Relaxed structures: β-Al0.25Ga1.75O3/β-In0.25Ga1.75O3 on β-Al0.5In0.25Ga1.25O3(001)

Each layer is strained to the substrate's lattice, and an alloy is one ordered cell. In a superlattice, the layers' middles were held while the interfaces relaxed.

Bulk beta-In0.25Ga1.75O3, strained in its (001) plane (In0.25Ga1.75O3), relaxed in r2SCAN:
{"group": "Pm", "cell": {"a": 5.904, "b": 3.054, "c": 12.324, "beta": 103.2}, "sites": [["Ga", "1a", 0.2125, 0, 0.914], ["Ga", "1a", 0.6765, 0, 0.3371], ["Ga", "1a", 0.8021, 0, 0.0951], ["Ga", "1b", 0.1896, 0.5, 0.3951], ["Ga", "1b", 0.317, 0.5, 0.1579], ["Ga", "1b", 0.7003, 0.5, 0.8495], ["Ga", "1b", 0.7893, 0.5, 0.5846], ["In", "1a", 0.3178, 0, 0.6571], ["O", "1a", 0.1129, 0, 0.1672], ["O", "1a", 0.2391, 0, 0.4801], ["O", "1a", 0.4531, 0, 0.8384], ["O", "1a", 0.5617, 0, 0.1717], ["O", "1a", 0.7327, 0, 0.4991], ["O", "1a", 0.9007, 0, 0.8454], ["O", "1b", 0.0844, 0.5, 0.6674], ["O", "1b", 0.2595, 0.5, 0.9989], ["O", "1b", 0.4342, 0.5, 0.3226], ["O", "1b", 0.5849, 0.5, 0.6787], ["O", "1b", 0.7539, 0.5, 0.0104], ["O", "1b", 0.8778, 0.5, 0.3297]]}

A superlattice of the two layers (3 Al, 35 Ga, 2 In and 60 O atoms), relaxed in r2SCAN:
100
Lattice="12.324 0 0 0 3.054 0 5.4522 0 28.3266" pbc="T T T"
O 1.869 0 0.594
O 7.946 1.527 0.652
Ga 4.804 1.527 1.139
Ga 10.929 0 1.158
O 5.811 0 1.42
O 11.922 1.527 1.446
Ga 1.532 1.527 1.744
Al 7.66 0 1.757
O 9.506 0 2.381
O 3.435 1.527 2.421
O 7.494 1.527 3.108
O 1.362 0 3.154
Ga 3.267 0 3.84
Ga 9.379 1.527 3.805
O 5.187 0 4.145
O 11.299 1.527 4.124
Ga 12.298 0 4.41
Ga 6.177 1.527 4.448
O 9.04 0 4.961
O 2.932 1.527 4.997
O 12.765 0 6.18
O 6.578 1.527 6.239
Ga 9.514 0 6.733
Ga 3.428 1.527 6.765
O 4.43 0 7.04
O 10.508 1.527 7.016
Al 6.278 0 7.339
Ga 12.446 1.527 7.331
O 8.111 0 7.973
O 2.029 1.527 8.013
O 12.281 0 8.736
O 6.1 1.527 8.697
Ga 1.865 0 9.425
Ga 7.979 1.527 9.39
O 3.783 0 9.735
O 9.901 1.527 9.707
Ga 10.896 0 10.001
Ga 4.781 1.527 10.045
O 7.643 0 10.554
O 13.868 1.527 10.588
O 11.352 0 11.774
O 5.2 1.527 11.839
Ga 8.106 0 12.338
Ga 14.367 1.527 12.356
O 9.096 1.527 12.617
O 3.05 0 12.65
Ga 11.025 1.527 12.93
Al 4.913 0 12.956
O 6.735 0 13.619
O 12.958 1.527 13.595
O 10.871 0 14.329
O 4.736 1.527 14.311
Ga 12.77 0 14.996
Ga 6.627 1.527 15.067
O 14.682 0 15.347
O 8.562 1.527 15.375
Ga 3.37 1.527 15.586
Ga 9.555 0 15.678
O 12.376 1.527 16.137
O 6.344 0 16.236
O 3.962 1.527 17.307
O 10.031 0 17.465
Ga 12.768 1.527 17.922
Ga 6.795 0 18.035
O 13.743 0 18.204
O 7.786 1.527 18.321
In 15.818 0 18.656
Ga 9.667 1.527 18.652
O 11.539 1.527 19.326
O 5.546 0 19.434
O 9.507 0 20.058
O 15.724 1.527 20.192
Ga 11.391 0 20.719
Ga 5.349 1.527 20.855
O 13.311 0 21.042
O 7.261 1.527 21.163
Ga 8.239 0 21.44
Ga 14.288 1.527 21.367
O 11.029 1.527 21.876
O 5.028 0 22.007
O 14.912 1.527 23.063
O 8.708 0 23.227
Ga 11.414 1.527 23.668
Ga 5.454 0 23.8
O 12.389 0 23.943
O 6.445 1.527 24.082
In 14.446 0 24.409
Ga 8.337 1.527 24.407
O 10.204 1.527 25.092
O 16.506 0 25.16
O 8.187 0 25.828
O 14.361 1.527 25.958
Ga 10.086 0 26.503
Ga 16.3 1.527 26.562
O 12.014 0 26.806
O 5.881 1.527 26.876
Ga 6.863 0 27.142
Ga 12.969 1.527 27.203
O 15.947 0 27.708
O 9.784 1.527 27.682
